Relaxed surfaces of SbHPO5 (P-1)

Miller indices refer to the conventional cell with roughly a = 5.2 Å, b = 5.6 Å, c = 7.7 Å, alpha = 109.1°, beta = 105.9°, gamma = 94.8°. A slab's termination, or an adsorbate's site, needn't be the most stable one. Unless it was free, the lattice is the bulk crystal's, which may come from another functional.

A (01-1) slab (4 H, 20 O, 4 P and 4 Sb atoms), relaxed in r2SCAN:
32
Lattice="5.1927 0 0 -2.52 7.5449 0 0 0 25.7524" pbc="T T F"
O 0.176 3.756 6.201
P -0.088 4.219 7.549
O -1.496 4.926 7.708
O 0.917 5.31 8.122
O -0.058 3.073 8.665
O 2.674 7.297 8.929
Sb 3.711 1.61 9.005
Sb 2.529 5.327 9.215
H 0.853 0.018 9.365
H 1.445 3.11 9.465
O 2.396 3.354 9.617
O 2.324 0.086 10.19
O -1.139 5.322 10.498
O 4.56 1.714 10.795
O 1.347 5.675 10.795
P -0.046 6.325 10.954
P 4.331 1.917 12.303
O 2.938 2.567 12.461
O -0.276 6.529 12.462
O 0.231 2.92 12.76
O 4.481 0.611 13.066
O 1.889 4.889 13.64
H 2.84 5.132 13.793
H 0.76 0.679 13.891
Sb 1.756 2.915 14.042
O 1.611 0.945 14.329
Sb 0.574 6.633 14.252
O -0.849 5.169 14.592
O 3.369 2.931 15.135
O 0.589 3.316 15.549
P -0.82 4.023 15.707
O -1.085 4.486 17.056
